Crystal record: Bi2InTe2Se2Cl (Cm)

Bi2InTe2Se2Cl was built from Bi2InSe4Cl (C2/m; itself a constructed crystal) by replacing 50% of the Se by Te in an ordered pattern.

We optimised the atoms and lattice with plane-wave PBEsol in our DFT code, keeping the symmetry. We then ran the hybrid HSE06 (VASP) on the result. For comparison we relaxed it with the machine-learned potential PET-MAD-S 1.6.

Computing times, on virtual CPUs of a shared AMD EPYC server
Method | k-points | One run
PBEsol (our DFT code) | 7×7×7 | 2.7 min on 1 CPU
r2SCAN (our DFT code) | 7×7×7 | 2.8 min on 1 CPU
MS-PBEl (VASP) | 7×7×7 | not given
SCAN0 (VASP) | 4×4×4 | not given
HSE06 (VASP) | 4×4×4 | not given
PET-MAD-S 1.6 | n/a | under 1 s on 1 CPU
One run is the wall time to compute the 8-atom cell from scratch, at fixed geometry with those k-points, plus any analysis of its bands, orbitals and charges, which differs between methods.

A machine-learned potential finds that this structure, once disturbed, distorts and gains at least 15 meV per atom. Spin-orbit coupling is left out of the properties listed below, though the crystal holds Bi and Te. A review of the runs doubts the band gap and volume per atom from r2SCAN (our DFT code) and PET-MAD-S 1.6, as this method may have relaxed the cell to another structure than the given one.

The crystal is monoclinic (Cm). Its primitive cell in extended XYZ format, in Å:
8
Lattice="0 -4.1636 0 -6.6577 2.0818 -0.3449 -1.7385 2.0818 -8.2948" pbc="T T T"
Cl -4.137 0 -4.396
Se -7.602 0 -6.003
Se -3.717 0 -7.885
Te -0.618 0 -2.682
Te -4.705 0 -0.822
In -1.902 2.082 -8.156
Bi -2.76 -2.082 -2.333
Bi -5.684 2.082 -6.256

Property | Method and value
Band gap (eV) | PBEsol gives 0.41, HSE06 gives 0.99
Formation energy (eV/atom) | PBEsol gives −0.412, PET-MAD-S 1.6 gives −0.517
Volume per atom (Å³) | PBEsol gives 28.43, PET-MAD-S 1.6 gives 30.58
Bulk modulus (GPa) | PBEsol gives 23
Harmonic-mean electron mass (m_e) | PBEsol gives 0.201

In PBEsol the gap is indirect; the valence edge is mainly Te p and Se p. SCAN0 typically makes a semiconductor's gap 0.7 eV too wide. The hybrid SCAN0 in the program VASP disagrees on the band gap, giving 1.64 eV.

At 0 K, PBEsol finds no imaginary vibration at the zone centre, though r2SCAN in our DFT code finds a vibration that is very soft or unstable.